Relaxed point defects in AgAl5Te2Se6 (P2)

Each is one defect in a periodic cell, named by the atoms that it adds and removes. Nearby atoms may have rearranged, and its site needn't be the most stable one. Unless it was free, the lattice is the bulk crystal's, which may come from another functional.

One interstitial Al atom (Ag4Al21Se24Te8, charge +3), loosely relaxed in r2SCAN+rVV10:
57
Lattice="0.0758 0 11.5378 0.0379 10.9516 5.7689 -11.4895 0 5.5926" pbc="T T T"
Se -1.466 1.326 4.25
Se -4.302 3.875 4.256
Ag -5.713 0.058 5.649
Al -8.594 2.638 5.595
Al -5.735 5.272 5.673
Al -2.858 2.644 5.785
Al -0.059 5.38 5.808
Se -9.991 1.307 7.118
Se -7.133 3.866 7.111
Te -4.224 6.864 7.061
Se -1.337 3.899 7.207
Se -1.481 9.474 7.231
Se -4.222 1.484 7.259
Al -8.521 5.365 8.441
Al -11.469 2.585 8.478
Al -2.904 10.862 8.504
Al -2.831 0.033 8.579
Al -2.846 5.266 8.625
Al -5.725 8.483 8.57
Se -7.199 1.513 9.799
Se -1.42 1.53 9.858
Se -9.865 9.473 9.912
Se -4.281 3.876 10.044
Se -10.053 3.954 9.957
Se -4.119 9.473 9.988
Te -7.236 6.899 10.114
Te -1.501 6.902 10.195
Ag -5.684 0.101 11.427
Al -2.884 2.412 11.42
Al -5.7 5.262 11.437
Al -8.516 2.409 11.489
Te -9.898 6.887 12.711
Se -7.09 3.866 12.848
Te -4.175 6.893 12.791
Se -1.325 3.955 12.947
Se -7.225 9.504 12.912
Se -1.482 9.505 12.995
Se -9.973 1.52 13.058
Se -4.194 1.507 13.113
Al -8.547 0.031 14.328
Al -8.532 5.255 14.266
Al -11.429 8.423 14.256
Al -5.661 8.482 14.346
Al -2.858 5.371 14.448
Al 0.089 8.526 14.433
Al -8.468 10.857 14.402
Se -7.163 1.491 15.646
Se -10.028 3.896 15.701
Se -9.859 9.443 15.686
Se -4.092 9.534 15.745
Te -7.184 6.868 15.845
Te -1.468 6.971 15.962
Al -11.341 5.373 17.07
Ag -0.023 10.923 17.13
Ag -11.268 10.939 17.251
Te -9.876 6.948 18.491
Se -7.186 9.559 18.701

One interstitial Al atom (Ag4Al21Se24Te8, charge +2, atomic moments summing to 0.3 μB), loosely relaxed in r2SCAN+rVV10:
57
Lattice="0.0758 0 11.5378 0.0379 10.9516 5.7689 -11.4895 0 5.5926" pbc="T T T"
Al -0.023 2.632 2.921
Se -1.479 1.307 4.254
Se -4.313 3.882 4.265
Al -8.584 2.648 5.599
Ag -5.712 0.058 5.653
Al -5.736 5.263 5.654
Al -2.858 2.66 5.775
Al -0.132 5.336 5.788
Se -10.008 1.351 7.139
Se -7.101 3.871 7.08
Te -4.233 6.858 7.066
Se -1.382 3.908 7.241
Se -1.48 9.469 7.217
Se -4.209 1.472 7.251
Al -8.485 5.317 8.462
Al -2.892 10.853 8.507
Al -2.825 0.023 8.57
Al -5.729 8.476 8.569
Al -2.871 5.264 8.658
Se -7.221 1.51 9.803
Se -1.423 1.517 9.855
Se -9.863 9.484 9.907
Se -10.091 3.972 9.979
Se -4.123 9.473 9.98
Se -4.306 3.873 10.066
Te -7.227 6.917 10.117
Te -1.493 6.911 10.202
Ag -5.679 0.123 11.428
Al -2.865 2.431 11.422
Al -8.55 2.444 11.47
Al -5.7 5.277 11.451
Te -9.935 6.845 12.694
Se -7.098 3.873 12.837
Te -4.15 6.85 12.839
Se -1.292 3.963 12.888
Se -7.234 9.506 12.907
Se -1.47 9.494 12.995
Se -9.971 1.52 13.056
Se -4.172 1.503 13.11
Al -11.431 8.404 14.236
Al -8.543 0.029 14.321
Al -8.521 5.263 14.26
Al -5.657 8.472 14.326
Al -8.487 10.869 14.387
Al -2.78 5.317 14.502
Se -7.167 1.48 15.646
Se -10.002 3.904 15.688
Se -9.872 9.446 15.663
Se -4.109 9.545 15.731
Te -7.179 6.884 15.837
Te -1.472 7.025 15.981
Al -11.31 5.375 17.05
Ag -0.013 10.937 17.141
Ag -11.258 10.936 17.255
Te -9.847 6.931 18.507
Se -7.179 9.564 18.692
Al -11.385 8.504 20.023

Se in place of one Ag atom (Ag3Al20Se25Te8, charge +3), relaxed in r2SCAN+rVV10:
56
Lattice="0.0758 0 11.5378 0.0379 10.9516 5.7689 -11.4895 0 5.5926" pbc="T T T"
Al -2.917 0.181 2.883
Se -1.435 1.537 4.145
Se -4.308 3.866 4.293
Te -1.525 6.853 4.429
Al -8.562 2.619 5.626
Ag -5.679 0.039 5.673
Al -5.725 5.274 5.667
Al -2.832 2.528 5.751
Al 0.034 5.237 5.756
Te -4.222 6.913 7.046
Se -7.114 3.889 7.133
Se -9.941 1.429 7.232
Se -1.369 3.878 7.208
Se -4.206 1.456 7.34
Se -1.503 9.55 7.25
Al -8.572 5.291 8.529
Al -2.838 5.287 8.583
Al -5.715 8.505 8.575
Se -7.216 1.459 9.799
Se -1.466 1.429 9.894
Se -10.034 3.888 9.908
Se -4.06 9.515 9.933
Se -4.28 3.886 10
Te -7.21 6.909 10.094
Te -1.495 6.918 10.167
Ag -11.444 0.102 11.334
Ag -5.741 0.023 11.409
Al -8.59 2.535 11.377
Se 0.069 0.078 11.533
Al -2.849 2.612 11.517
Al -5.691 5.267 11.45
Al 0.074 5.321 11.528
Te -9.896 6.847 12.688
Se -7.089 3.855 12.83
Te -4.147 6.849 12.815
Se -1.308 3.888 12.929
Se -7.192 9.462 12.894
Se -4.24 1.493 13.019
Se -9.999 1.553 12.978
Se -1.454 9.499 12.971
Al -8.514 0.219 14.259
Al -8.531 5.227 14.269
Al -11.363 8.374 14.263
Al -5.67 8.396 14.339
Al -8.468 10.834 14.344
Al -2.868 10.832 14.325
Al -2.799 5.227 14.384
Al 0.016 8.393 14.401
Se -7.102 1.523 15.648
Se -10.011 3.894 15.738
Se -9.871 9.472 15.683
Se -4.118 9.436 15.779
Te -7.21 6.857 15.856
Te -9.862 6.919 18.501
Se -7.285 9.549 18.764
Se -9.836 9.566 21.413

Se in place of one Ag atom (Ag3Al20Se25Te8, charge +1), relaxed in r2SCAN+rVV10:
56
Lattice="0.0758 0 11.5378 0.0379 10.9516 5.7689 -11.4895 0 5.5926" pbc="T T T"
Al -2.965 0.178 2.865
Se -1.477 1.531 4.143
Se -4.324 3.898 4.265
Te -1.531 6.868 4.391
Al -8.605 2.599 5.615
Ag -5.723 0.032 5.656
Al -2.875 2.538 5.738
Al 0.007 5.246 5.738
Al -5.736 5.293 5.655
Ag 0.002 0.09 5.758
Te -4.215 6.896 7.045
Se -7.154 3.91 7.1
Se -1.376 3.871 7.177
Se -9.909 1.508 7.342
Se -4.285 1.49 7.278
Se -1.608 9.547 7.252
Al -8.604 5.305 8.519
Al -2.866 0.074 8.611
Al -2.819 5.271 8.598
Al -5.722 8.498 8.556
Se -9.828 9.416 9.783
Se -1.431 1.391 9.94
Se -7.143 1.486 9.869
Se -10.024 3.886 9.93
Se -4.108 9.515 9.937
Se -4.276 3.892 10.003
Te -7.198 6.885 10.078
Te -1.438 6.924 10.116
Al -8.563 2.534 11.405
Al -2.808 2.501 11.425
Al -5.677 5.257 11.427
Ag -5.647 0.021 11.453
Al 0.037 5.3 11.512
Se -10.947 10.538 11.894
Te -9.919 6.844 12.677
Te -4.156 6.87 12.784
Se -7.092 3.887 12.853
Se -1.339 3.877 12.901
Se -7.243 9.492 12.921
Se -9.992 1.527 12.967
Se -4.248 1.568 13.043
Se -1.531 9.544 12.981
Al -8.553 0.125 14.246
Al -11.368 8.507 14.155
Al -8.557 5.248 14.276
Al -2.799 5.237 14.34
Al -5.67 8.439 14.315
Al -0.01 8.472 14.377
Al -8.449 10.92 14.394
Se -7.166 1.489 15.63
Se -10.03 3.888 15.719
Se -9.886 9.509 15.673
Se -4.108 9.479 15.715
Te -7.217 6.885 15.845
Te -9.924 6.902 18.49
Se -7.235 9.541 18.705

Se in place of one Ag atom (Ag3Al20Se25Te8, charge +2, atomic moments summing to 0.6 μB), relaxed in r2SCAN+rVV10:
56
Lattice="0.0758 0 11.5378 0.0379 10.9516 5.7689 -11.4895 0 5.5926" pbc="T T T"
Al -2.95 0.167 2.887
Se -1.46 1.532 4.14
Se -4.321 3.879 4.277
Te -1.527 6.865 4.4
Al -8.581 2.619 5.595
Ag -5.702 0.05 5.675
Ag 0.015 0.094 5.749
Al -2.85 2.538 5.74
Al -5.729 5.291 5.658
Al 0.021 5.257 5.747
Te -4.213 6.906 7.046
Se -7.134 3.898 7.102
Se -1.371 3.881 7.193
Se -9.931 1.515 7.285
Se -4.229 1.478 7.317
Se -1.563 9.536 7.28
Al -8.587 5.298 8.518
Al -2.839 5.273 8.59
Al -5.72 8.498 8.568
Se -7.179 1.496 9.831
Se -1.426 1.412 9.924
Se -10.029 3.897 9.923
Se -4.274 3.873 10.008
Se -4.1 9.513 9.955
Te -7.208 6.89 10.09
Te -1.5 6.898 10.179
Ag -5.699 0.031 11.41
Al -8.578 2.544 11.395
Al -5.68 5.257 11.437
Al -2.819 2.539 11.479
Al 0.058 5.29 11.522
Se -11.123 10.728 11.692
Te -9.927 6.878 12.69
Se -7.094 3.879 12.846
Te -4.157 6.857 12.804
Se -1.325 3.874 12.922
Se -7.222 9.495 12.917
Se -9.995 1.535 12.964
Se -4.246 1.517 13.033
Se -1.503 9.519 12.966
Al -8.528 0.155 14.226
Al -8.544 5.263 14.263
Al -11.415 8.402 14.265
Al -5.668 8.431 14.33
Al -2.802 5.23 14.363
Al 0.006 8.427 14.363
Al -8.466 10.908 14.368
Al -2.831 10.93 14.366
Se -7.136 1.496 15.626
Se -10.02 3.897 15.703
Se -9.89 9.504 15.66
Se -4.104 9.46 15.752
Te -7.212 6.885 15.853
Te -9.893 6.897 18.479
Se -7.235 9.538 18.712
Se -9.778 9.473 21.303

Se in place of one Al atom (Ag4Al19Se25Te8, charge +1), relaxed in r2SCAN+rVV10:
56
Lattice="0.0758 0 11.5378 0.0379 10.9516 5.7689 -11.4895 0 5.5926" pbc="T T T"
Al -2.858 0.031 2.833
Se -1.472 1.494 4.147
Se -4.355 3.824 4.28
Te -1.69 6.805 4.529
Al -8.606 2.512 5.643
Ag -5.725 0.021 5.657
Al -2.856 2.505 5.739
Al -5.738 5.245 5.669
Al 0.002 5.244 5.768
Se -7.12 3.861 7.095
Te -4.223 6.844 7.069
Se -10 1.485 7.219
Se -1.37 3.843 7.201
Se -1.502 9.511 7.236
Se -4.259 1.459 7.299
Al -8.597 0.029 8.527
Al -8.566 5.242 8.517
Al -2.819 5.237 8.621
Al -5.701 8.487 8.578
Al -2.876 0.075 8.665
Al 0.05 8.468 8.654
Se -7.191 1.486 9.815
Se -1.421 1.49 9.925
Se -10.053 3.899 9.93
Se -4.1 9.485 9.973
Se -9.768 9.633 9.956
Se -4.271 3.88 10.053
Te -7.234 6.89 10.078
Te -1.469 6.883 10.184
Ag -11.415 0.117 11.305
Ag -5.679 0.091 11.421
Al -8.574 2.531 11.38
Al -5.693 5.283 11.435
Al -2.801 2.525 11.513
Al 0.067 5.26 11.515
Te -9.955 6.862 12.712
Se -7.094 3.88 12.833
Te -4.165 6.864 12.839
Se -7.253 9.504 12.928
Se -9.95 1.506 12.978
Se -1.313 3.884 12.962
Se -1.498 9.604 12.956
Se -4.192 1.482 13.075
Al -8.465 0.119 14.244
Al -8.564 5.237 14.256
Al -5.685 8.479 14.332
Al -2.833 5.195 14.384
Se -7.101 1.516 15.617
Se -9.995 3.869 15.718
Se -9.856 9.485 15.656
Se -4.097 9.483 15.749
Te -7.2 6.851 15.84
Ag -11.411 0.086 17.13
Te -9.756 6.866 18.364
Se -7.174 9.527 18.69
Se -11.373 8.519 20.047

Te in place of one Ag atom (Ag3Al20Se24Te9, charge +3), loosely relaxed in r2SCAN+rVV10:
56
Lattice="0.0758 0 11.5378 0.0379 10.9516 5.7689 -11.4895 0 5.5926" pbc="T T T"
Al -2.94 0.163 2.914
Se -1.441 1.53 4.142
Se -4.314 3.87 4.28
Te -1.523 6.855 4.413
Al -8.514 2.632 5.638
Ag -5.702 0.028 5.673
Al -2.838 2.536 5.738
Al -5.712 5.288 5.661
Al 0.035 5.248 5.758
Te -4.212 6.917 7.043
Se -7.078 3.906 7.139
Se -1.372 3.885 7.198
Se -9.856 1.51 7.308
Se -4.237 1.472 7.306
Se -1.544 9.493 7.311
Al -8.568 5.285 8.53
Al -2.841 5.287 8.584
Al -5.713 8.494 8.575
Se -7.18 1.475 9.835
Se -1.547 1.495 9.823
Se -10.029 3.891 9.925
Se -4.313 3.904 9.994
Se -4.081 9.497 9.961
Te -7.221 6.912 10.095
Te -1.491 6.896 10.189
Ag -11.444 0.11 11.333
Ag -5.712 0.013 11.413
Al -8.581 2.541 11.393
Te 0.069 0.111 11.53
Al -2.893 2.624 11.506
Al -5.705 5.279 11.455
Al 0.074 5.286 11.527
Te -9.902 6.854 12.703
Se -7.085 3.862 12.846
Te -4.151 6.855 12.812
Se -1.326 3.866 12.921
Se -7.206 9.465 12.909
Se -9.992 1.542 12.982
Se -4.24 1.482 13.031
Se -1.464 9.509 12.953
Al -8.491 0.193 14.226
Al -8.529 5.231 14.278
Al -11.36 8.36 14.304
Al -5.672 8.397 14.339
Al -2.903 10.845 14.284
Al -2.805 5.226 14.375
Al 0.007 8.373 14.358
Al -8.433 10.856 14.381
Se -7.103 1.503 15.638
Se -9.993 3.871 15.745
Se -9.861 9.486 15.694
Se -4.107 9.438 15.761
Te -7.21 6.864 15.861
Te -9.866 6.891 18.484
Se -7.258 9.528 18.734
Se -9.805 9.509 21.349

Te in place of one Ag atom (Ag3Al20Se24Te9, charge +1), loosely relaxed in r2SCAN+rVV10:
56
Lattice="0.0758 0 11.5378 0.0379 10.9516 5.7689 -11.4895 0 5.5926" pbc="T T T"
Al -2.993 0.177 2.897
Se -1.487 1.539 4.142
Se -4.334 3.904 4.262
Te -1.539 6.863 4.378
Al -8.576 2.618 5.636
Ag -5.738 0.025 5.668
Al -2.883 2.549 5.737
Al -5.726 5.312 5.655
Al 0.005 5.26 5.747
Ag -0.007 0.11 5.759
Te -4.199 6.903 7.042
Se -7.123 3.93 7.105
Se -1.381 3.878 7.175
Se -4.306 1.503 7.265
Se -1.699 9.493 7.31
Se -9.835 1.62 7.436
Al -8.6 5.307 8.521
Al -2.895 0.068 8.578
Al -2.817 5.277 8.604
Al -5.718 8.486 8.561
Se -1.471 1.418 9.883
Se -7.101 1.497 9.909
Se -10.01 3.904 9.961
Se -4.28 3.893 10
Se -4.128 9.508 9.965
Te -7.207 6.887 10.091
Te -1.421 6.917 10.115
Al -8.547 2.541 11.422
Al -2.824 2.494 11.42
Al -5.68 5.254 11.425
Ag -5.602 0.006 11.461
Al 0.035 5.27 11.496
Te -10.953 10.565 11.862
Te -9.914 6.839 12.693
Te -4.161 6.865 12.782
Se -7.08 3.889 12.869
Se -1.343 3.855 12.892
Se -7.263 9.508 12.938
Se -1.553 9.545 12.945
Se -9.99 1.526 12.966
Se -4.252 1.571 13.055
Al -8.544 0.106 14.211
Al -11.347 8.535 14.154
Al -8.556 5.239 14.287
Al -2.802 5.224 14.329
Al -5.677 8.437 14.307
Al -0.034 8.431 14.309
Al -8.426 10.948 14.438
Se -7.187 1.457 15.64
Se -10.021 3.86 15.721
Se -9.88 9.53 15.7
Se -4.102 9.467 15.698
Te -7.217 6.892 15.843
Te -9.918 6.871 18.456
Se -7.205 9.53 18.684
Se -9.739 9.342 21.212

Te in place of one Ag atom (Ag3Al20Se24Te9, charge +2, atomic moments summing to 0.6 μB), loosely relaxed in r2SCAN+rVV10:
56
Lattice="0.0758 0 11.5378 0.0379 10.9516 5.7689 -11.4895 0 5.5926" pbc="T T T"
Al -2.991 0.156 2.924
Se -1.473 1.526 4.139
Se -4.327 3.885 4.277
Te -1.53 6.867 4.383
Al -8.548 2.648 5.588
Ag -5.714 0.071 5.704
Al -2.852 2.545 5.74
Al -5.722 5.312 5.65
Al 0.017 5.27 5.75
Ag 0.016 0.11 5.757
Se -7.105 3.916 7.096
Te -4.203 6.902 7.053
Se -1.367 3.884 7.189
Se -4.227 1.497 7.327
Se -9.873 1.638 7.335
Se -1.686 9.46 7.331
Al -8.581 5.291 8.514
Al -8.495 0.004 8.615
Al -2.838 5.262 8.595
Al -5.719 8.488 8.576
Al 0.045 8.402 8.68
Se -1.417 1.395 9.945
Se -7.15 1.508 9.865
Se -10.026 3.91 9.943
Se -4.267 3.861 10.018
Se -4.134 9.506 9.996
Te -7.207 6.878 10.094
Te -1.499 6.875 10.193
Ag -5.657 0.025 11.418
Al -8.57 2.558 11.406
Al -5.677 5.25 11.437
Al -2.821 2.525 11.495
Al 0.06 5.258 11.508
Te -11.1 10.667 11.7
Te -9.939 6.894 12.694
Te -4.166 6.859 12.804
Se -7.091 3.89 12.86
Se -1.326 3.863 12.927
Se -7.248 9.519 12.924
Se -1.519 9.523 12.937
Se -9.989 1.535 12.964
Se -4.256 1.524 13.054
Al -8.504 0.144 14.183
Al -8.54 5.283 14.263
Al -5.679 8.447 14.318
Al -0.013 8.389 14.297
Al -2.81 5.226 14.357
Al -2.826 10.935 14.355
Se -7.141 1.474 15.622
Se -9.911 9.535 15.64
Se -10.007 3.889 15.684
Se -4.096 9.458 15.731
Te -7.212 6.906 15.849
Te -9.889 6.868 18.448
Se -7.205 9.522 18.686
Se -9.753 9.408 21.189

Te in place of one Al atom (Ag4Al19Se24Te9, charge +1), loosely relaxed in r2SCAN+rVV10:
56
Lattice="0.0758 0 11.5378 0.0379 10.9516 5.7689 -11.4895 0 5.5926" pbc="T T T"
Al -2.931 0.008 2.827
Se -4.171 3.911 4.138
Se -1.518 1.419 4.151
Te -1.531 6.922 4.429
Ag -5.663 0.054 5.619
Al -2.836 2.531 5.732
Ag -0.021 0.057 5.784
Al -0.13 5.363 5.98
Se -6.693 3.676 6.676
Te -4.182 6.912 7.024
Se -9.85 1.734 7.174
Se -1.421 9.623 7.25
Se -4.168 1.395 7.288
Se -1.484 3.911 7.313
Al -8.581 0.148 8.535
Te -8.579 4.518 8.501
Al -5.784 8.427 8.459
Al -2.899 5.321 8.681
Se -1.409 1.493 9.931
Se -7.311 1.713 9.904
Se -4.196 9.401 9.893
Te -7.326 6.772 10.02
Se -9.829 9.47 9.993
Se -4.31 3.897 10.069
Te -1.433 6.94 10.208
Se -10.463 3.7 10.346
Ag -5.772 0.127 11.399
Al -2.814 2.514 11.492
Al -5.73 5.266 11.473
Al -8.748 2.531 11.616
Te -9.94 6.965 12.741
Te -4.209 6.925 12.781
Se -7.151 3.912 12.903
Se -1.293 3.887 12.901
Se -7.264 9.625 12.911
Se -4.225 1.483 13.044
Se -10.058 1.373 13.134
Se -1.395 9.421 13.078
Al -2.704 5.321 14.285
Al -8.549 5.354 14.28
Al -11.407 8.561 14.289
Al -5.697 8.554 14.304
Al -2.721 10.943 14.394
Se -7.057 1.372 15.436
Se -9.94 3.915 15.665
Se -9.815 9.602 15.677
Se -4.145 9.56 15.746
Te -7.178 6.961 15.843
Al -8.358 2.525 16.96
Al -5.484 5.354 16.982
Ag -11.317 0.19 17.137
Al -11.389 5.265 17.073
Te -9.807 6.762 18.555
Se -7.269 9.474 18.587
Al -11.326 8.43 20.123
Al -8.519 10.887 20.055

Ag in place of one Se atom (Ag5Al20Se23Te8, charge +1), relaxed in r2SCAN+rVV10:
56
Lattice="0.0758 0 11.5378 0.0379 10.9516 5.7689 -11.4895 0 5.5926" pbc="T T T"
Al -2.86 0.014 2.83
Se -1.471 1.479 4.131
Se -4.295 3.864 4.235
Te -1.506 6.897 4.436
Ag -5.688 0.034 5.64
Al -8.553 2.445 5.605
Al -2.844 2.505 5.722
Al -5.67 5.227 5.681
Ag -0.025 0.094 5.785
Te -4.18 6.888 6.989
Se -7.105 3.842 7.076
Se -9.906 1.46 7.246
Se -1.374 3.895 7.163
Se -4.253 1.488 7.294
Se -1.407 9.54 7.266
Al -5.813 8.682 8.187
Al -8.53 5.234 8.527
Al -8.501 0.034 8.592
Al -2.831 5.285 8.587
Al -2.884 0.078 8.686
Se -4.238 9.455 9.804
Se -1.425 1.51 9.94
Se -9.998 3.881 9.948
Te -7.203 6.993 9.937
Se -4.287 3.936 10.035
Se -7.07 1.285 10.086
Te -1.472 6.904 10.177
Al -8.53 2.55 11.417
Al -11.432 5.282 11.361
Al -5.687 5.4 11.378
Al -2.851 2.527 11.485
Al 0.052 5.241 11.464
Te -9.878 6.908 12.708
Se -7.063 3.976 12.815
Te -4.15 6.934 12.831
Se -1.338 3.877 12.941
Se -4.236 1.397 13.026
Se -9.949 1.5 12.96
Se -7.209 9.516 12.955
Se -1.527 9.557 13.078
Al -8.498 0.038 14.14
Al -8.548 5.278 14.28
Al -11.382 8.457 14.283
Al -2.78 5.28 14.369
Al -5.64 8.513 14.374
Al 0.035 8.526 14.477
Se -7.094 1.443 15.511
Se -9.952 3.871 15.72
Se -9.834 9.532 15.729
Te -7.145 6.87 15.888
Se -4.209 9.613 15.869
Ag -11.338 0.091 17.088
Ag -5.996 10.628 17.825
Ag -7.951 8.862 18.144
Te -9.969 6.833 18.581
Se -9.736 9.529 21.329

Ag in place of one Se atom (Ag5Al20Se23Te8, charge -1), relaxed in r2SCAN+rVV10:
56
Lattice="0.0758 0 11.5378 0.0379 10.9516 5.7689 -11.4895 0 5.5926" pbc="T T T"
Al -2.829 0.056 2.829
Se -1.416 1.485 4.197
Se -4.247 3.877 4.242
Te -1.235 6.588 4.449
Ag -5.727 0.053 5.64
Al -5.653 5.298 5.597
Al -8.548 2.616 5.661
Al -2.822 2.536 5.777
Se -7.031 3.958 6.999
Te -4.137 6.901 6.997
Se -9.998 1.549 7.221
Se -1.398 3.849 7.235
Se -1.506 9.547 7.202
Se -4.236 1.448 7.295
Al -8.708 5.268 8.367
Al -2.84 0.033 8.649
Al -8.633 0.08 8.572
Al -2.851 5.241 8.589
Al 0.033 8.401 8.553
Al -5.66 8.46 8.563
Ag -10.15 3.481 9.316
Se -1.442 1.493 9.942
Se -7.531 1.647 10.006
Te -7.209 6.871 9.997
Se -9.883 9.419 9.984
Se -4.09 9.523 9.967
Se -4.316 3.889 10.053
Te -1.496 6.893 10.137
Al -11.084 4.738 11.318
Ag -5.804 0.233 11.398
Al -5.79 5.253 11.437
Al -2.817 2.558 11.488
Al -9.082 2.646 11.574
Ag 0.032 10.911 11.59
Te -9.922 6.764 12.67
Se -7.236 3.865 12.832
Te -4.202 6.842 12.822
Se -1.3 3.926 12.896
Se -7.263 9.589 12.96
Se -4.173 1.507 13.076
Se -1.509 9.424 13.144
Se -10.108 1.305 13.203
Al -8.531 5.302 14.306
Al -5.678 8.513 14.317
Al -2.725 5.267 14.376
Se -7.169 1.488 15.621
Se -9.931 9.488 15.573
Se -9.976 3.949 15.761
Te -7.152 6.92 15.848
Se -4.183 9.578 15.777
Ag -11.389 0.093 17.091
Al -11.382 5.387 17.126
Te -9.832 7.1 18.318
Se -7.148 9.563 18.736
Al -11.358 8.379 20.07
Al -8.518 10.914 20.162

Ag in place of one Se atom (Ag5Al20Se23Te8, charge -3), relaxed in r2SCAN+rVV10:
56
Lattice="0.0758 0 11.5378 0.0379 10.9516 5.7689 -11.4895 0 5.5926" pbc="T T T"
Se -1.42 1.456 4.153
Se -4.268 3.899 4.201
Te -1.428 6.857 4.459
Ag -5.72 0.191 5.51
Al -8.719 2.489 5.728
Al -2.799 2.597 5.662
Te -4.283 6.564 6.94
Se -7.214 3.905 7.069
Se -1.287 3.853 7.112
Se -4.194 1.533 7.224
Se -1.599 9.425 7.24
Se -10.011 1.401 7.341
Al -5.515 8.739 8.039
Al -2.755 0.122 8.524
Al -2.849 5.151 8.498
Al -8.54 5.343 8.515
Al 0.04 8.287 8.521
Al -2.796 10.934 8.675
Se -9.955 3.905 9.884
Te -7.149 7.058 9.895
Se -4.166 9.471 9.944
Se -1.436 1.553 9.954
Se -4.279 3.872 10.045
Se -9.992 9.605 9.979
Se -7.175 1.059 10.121
Te -1.553 6.821 10.121
Al -5.735 5.363 11.296
Ag -11.291 0.202 11.413
Al -8.553 2.492 11.374
Al -11.274 5.278 11.412
Al -2.844 2.56 11.533
Ag -0.052 0.096 11.644
Al 0.028 5.319 11.556
Se -6.986 3.849 12.625
Te -9.75 6.675 12.917
Te -4.266 6.88 12.885
Se -7.172 9.587 12.869
Se -10.071 1.818 13.023
Se -1.363 3.932 12.978
Se -1.375 9.578 12.984
Se -4.152 1.487 13.152
Al -8.76 0.021 14.09
Al -8.552 10.868 14.334
Al -2.787 5.309 14.406
Al -5.7 8.58 14.395
Al 0.076 8.53 14.512
Al -7.842 4.762 14.908
Se -7.356 1.492 15.573
Se -10.039 9.468 15.587
Se -3.94 9.546 15.618
Se -10.066 3.882 15.876
Te -7.23 7.503 16.182
Al -6.009 5.241 16.837
Ag -5.256 10.528 17.643
Ag -7.604 9.414 18.312
Te -9.948 6.939 18.542

Ag in place of one Te atom (Ag5Al20Se24Te7, charge +1), relaxed in r2SCAN+rVV10:
56
Lattice="0.0758 0 11.5378 0.0379 10.9516 5.7689 -11.4895 0 5.5926" pbc="T T T"
Al -2.854 0.025 2.818
Se -1.446 1.452 4.157
Se -4.3 3.905 4.296
Te -1.548 6.856 4.394
Ag -5.686 0.16 5.645
Al -2.838 2.499 5.729
Al -8.576 2.564 5.682
Al 0.005 5.209 5.701
Al -5.73 5.285 5.691
Te -4.26 6.893 7.137
Se -9.985 1.449 7.178
Se -7.107 3.947 7.174
Se -1.356 3.861 7.177
Se -1.505 9.498 7.21
Se -4.218 1.489 7.329
Al -2.819 0.017 8.618
Al -2.809 5.251 8.611
Al -8.477 5.375 8.692
Al -5.708 8.482 8.692
Se -7.177 1.372 9.799
Se -1.47 1.5 9.94
Se -9.993 3.869 9.911
Se -9.754 9.401 9.931
Se -4.351 3.972 10.006
Se -4.094 9.499 10.044
Te -1.388 6.879 10.14
Ag -7.707 7.302 10.419
Al -5.926 5.471 11.226
Ag -11.393 0.018 11.307
Ag -5.666 0.019 11.443
Al -8.56 2.441 11.369
Al -2.889 2.556 11.485
Te -9.87 6.8 12.629
Se -7.072 3.906 12.72
Te -4.211 6.88 12.688
Se -7.195 9.449 12.782
Se -1.355 3.885 12.916
Se -9.933 1.44 12.988
Se -4.221 1.472 13.086
Se -1.388 9.521 13.065
Al -11.398 8.467 14.172
Al -8.545 10.923 14.198
Al -8.497 0.064 14.334
Al -8.509 5.187 14.256
Al -2.842 5.255 14.305
Al -5.654 8.425 14.26
Se -7.115 1.577 15.597
Se -9.815 9.449 15.585
Se -9.974 3.878 15.737
Se -4.112 9.452 15.7
Te -7.186 6.856 15.807
Ag -11.403 0.044 17.074
Al -11.378 5.273 17.146
Te -9.827 6.875 18.552
Se -7.159 9.486 18.789
Al -11.359 8.426 20.063

Ag in place of one Te atom (Ag5Al20Se24Te7, charge -1), loosely relaxed in r2SCAN+rVV10:
56
Lattice="0.0758 0 11.5378 0.0379 10.9516 5.7689 -11.4895 0 5.5926" pbc="T T T"
Al -2.876 0.06 2.817
Se -1.481 1.509 4.135
Se -4.319 3.929 4.34
Te -1.513 6.846 4.443
Ag -5.7 0.098 5.64
Al -8.571 2.548 5.618
Al -2.861 2.504 5.74
Al -5.783 5.281 5.75
Se -9.966 1.425 7.136
Se -7.194 3.895 7.108
Se -1.357 3.841 7.181
Te -4.314 6.889 7.186
Se -1.534 9.533 7.191
Se -4.236 1.495 7.342
Al -8.575 0.011 8.493
Al 0.055 8.468 8.547
Al -2.853 5.223 8.552
Al -2.831 0.05 8.655
Al -8.621 5.317 8.738
Al -5.648 8.255 9.172
Se -7.17 1.381 9.875
Se -10.16 3.688 9.915
Se -9.796 9.379 9.894
Se -1.518 1.549 9.989
Se -4.391 4.06 10.026
Te -1.444 6.855 10.066
Se -3.927 9.566 10.129
Ag -7.824 7.221 10.166
Al -5.892 5.839 11.04
Ag -11.432 0.09 11.305
Al -11.444 5.167 11.305
Al -8.556 2.537 11.381
Al -2.974 2.62 11.5
Al 0.044 5.254 11.464
Se -7.066 4.119 12.589
Te -9.881 6.838 12.619
Te -4.148 6.889 12.81
Se -1.394 3.892 12.9
Se -7.183 9.502 12.911
Se -9.836 1.377 12.982
Se -4.276 1.491 13.096
Se -1.393 9.58 13.095
Al -8.489 5.246 14.224
Al -5.62 8.451 14.331
Al -2.825 5.267 14.371
Se -7.101 1.528 15.568
Se -9.885 9.478 15.581
Se -9.968 3.881 15.663
Te -7.194 6.881 15.84
Se -4.092 9.498 15.775
Ag -11.407 0.031 17.035
Ag -5.726 10.881 17.324
Te -9.94 6.799 18.454
Se -6.99 9.297 19.036
Al -11.363 8.38 20.011
Al -8.388 10.913 20.085
